Relaxed crystal structures

Nb2InC (P63/mmc), relaxed in r2SCAN+rVV10:
{"group": "P6_3/mmc", "cell": {"a": 3.17, "c": 14.417}, "sites": [["Nb", "4f", "1/3", "2/3", 0.083], ["In", "2d", "1/3", "2/3", 0.75], ["C", "2a", 0, 0, 0]]}

ThNb2Si2C (P4/mmm), relaxed in r2SCAN+rVV10:
{"group": "P4/mmm", "cell": {"a": 4.317, "c": 5.527}, "sites": [["Th", "1a", 0, 0, 0], ["Nb", "2e", 0, 0.5, 0.5], ["Si", "2h", 0.5, 0.5, 0.2125], ["C", "1b", 0, 0, 0.5]]}

ThNb2Ge2C (P4/mmm), relaxed in r2SCAN+rVV10:
{"group": "P4/mmm", "cell": {"a": 4.333, "c": 5.66}, "sites": [["Th", "1a", 0, 0, 0], ["Nb", "2e", 0, 0.5, 0.5], ["Ge", "2h", 0.5, 0.5, 0.2132], ["C", "1b", 0, 0, 0.5]]}

CsNb2CSe2 (P4/mmm), relaxed in r2SCAN+rVV10:
{"group": "P4/mmm", "cell": {"a": 4.254, "c": 7.669}, "sites": [["Cs", "1a", 0, 0, 0], ["Nb", "2e", 0, 0.5, 0.5], ["Se", "2h", 0.5, 0.5, 0.2719], ["C", "1b", 0, 0, 0.5]]}

LaNb2Si2C (P4/mmm), relaxed in r2SCAN+rVV10:
{"group": "P4/mmm", "cell": {"a": 4.308, "c": 5.708}, "sites": [["La", "1a", 0, 0, 0], ["Nb", "2e", 0, 0.5, 0.5], ["Si", "2h", 0.5, 0.5, 0.2117], ["C", "1b", 0, 0, 0.5]]}

Sc2NbAlC (P4/mmm), relaxed in r2SCAN+rVV10:
{"group": "P4/mmm", "cell": {"a": 4.431, "c": 4.328}, "sites": [["Al", "1a", 0, 0, 0], ["Nb", "1c", 0.5, 0.5, 0], ["Sc", "2e", 0, 0.5, 0.5], ["C", "1d", 0.5, 0.5, 0.5]]}

Ti2NbZnC (P4/mmm), relaxed in PBE:
{"group": "P4/mmm", "cell": {"a": 4.155, "c": 4.297}, "sites": [["Zn", "1a", 0, 0, 0], ["Nb", "1c", 0.5, 0.5, 0], ["Ti", "2e", 0, 0.5, 0.5], ["C", "1d", 0.5, 0.5, 0.5]]}

Ti2NbHgC (P4/mmm), relaxed in PBE:
{"group": "P4/mmm", "cell": {"a": 4.246, "c": 4.307}, "sites": [["Hg", "1a", 0, 0, 0], ["Nb", "1c", 0.5, 0.5, 0], ["Ti", "2e", 0, 0.5, 0.5], ["C", "1d", 0.5, 0.5, 0.5]]}

YNb2Si2C (P4/mmm), relaxed in r2SCAN+rVV10:
{"group": "P4/mmm", "cell": {"a": 4.276, "c": 5.53}, "sites": [["Y", "1a", 0, 0, 0], ["Nb", "2e", 0, 0.5, 0.5], ["Si", "2h", 0.5, 0.5, 0.2102], ["C", "1b", 0, 0, 0.5]]}

ThNb2Si2C (P4/mmm), relaxed in PBE:
{"group": "P4/mmm", "cell": {"a": 4.328, "c": 5.539}, "sites": [["Th", "1a", 0, 0, 0], ["Nb", "2e", 0, 0.5, 0.5], ["Si", "2h", 0.5, 0.5, 0.2125], ["C", "1b", 0, 0, 0.5]]}
